Relaxed structures: PtAl4Si

In PtAl4Si, every Pt atom was replaced by Cu or Pd. Each began in the structure of PtAl4Si, and the atoms and the lattice relaxed within its symmetry.

PtAl4Si (R-3m), relaxed in OFR2 (VASP):
{"group": "R-3m", "cell": {"a": 4.223, "c": 20.264}, "sites": [["Al", "6c", 0, 0, 0.1217], ["Al", "6c", 0, 0, 0.369], ["Pt", "3a", 0, 0, 0], ["Si", "3b", 0, 0, 0.5]]}

CuAl4Si (R-3m), relaxed in PBEsol (VASP):
{"group": "R-3m", "cell": {"a": 4.195, "c": 19.789}, "sites": [["Al", "6c", 0, 0, 0.1216], ["Al", "6c", 0, 0, 0.368], ["Cu", "3a", 0, 0, 0], ["Si", "3b", 0, 0, 0.5]]}

CuAl4Si (R-3m), relaxed in OFR2 (VASP):
{"group": "R-3m", "cell": {"a": 4.186, "c": 19.76}, "sites": [["Al", "6c", 0, 0, 0.1215], ["Al", "6c", 0, 0, 0.368], ["Cu", "3a", 0, 0, 0], ["Si", "3b", 0, 0, 0.5]]}

PdAl4Si (R-3m), relaxed in OFR2 (VASP):
{"group": "R-3m", "cell": {"a": 4.22, "c": 20.255}, "sites": [["Al", "6c", 0, 0, 0.1216], ["Al", "6c", 0, 0, 0.3694], ["Pd", "3a", 0, 0, 0], ["Si", "3b", 0, 0, 0.5]]}

CuAl4Si (R-3m), held on the lattice of PtAl4Si, relaxed in r2SCAN (VASP):
{"group": "R-3m", "cell": {"a": 4.223, "c": 20.356}, "sites": [["Al", "6c", 0, 0, 0.1199], ["Al", "6c", 0, 0, 0.3683], ["Cu", "3a", 0, 0, 0], ["Si", "3b", 0, 0, 0.5]]}

CuAl4Si (R-3m), held on the lattice of PtAl4Si, relaxed in PBEsol (VASP):
{"group": "R-3m", "cell": {"a": 4.232, "c": 20.25}, "sites": [["Al", "6c", 0, 0, 0.1205], ["Al", "6c", 0, 0, 0.3682], ["Cu", "3a", 0, 0, 0], ["Si", "3b", 0, 0, 0.5]]}

CuAl4Si (R-3m), held on the lattice of PtAl4Si, relaxed in OFR2 (VASP):
{"group": "R-3m", "cell": {"a": 4.223, "c": 20.264}, "sites": [["Al", "6c", 0, 0, 0.1202], ["Al", "6c", 0, 0, 0.3682], ["Cu", "3a", 0, 0, 0], ["Si", "3b", 0, 0, 0.5]]}
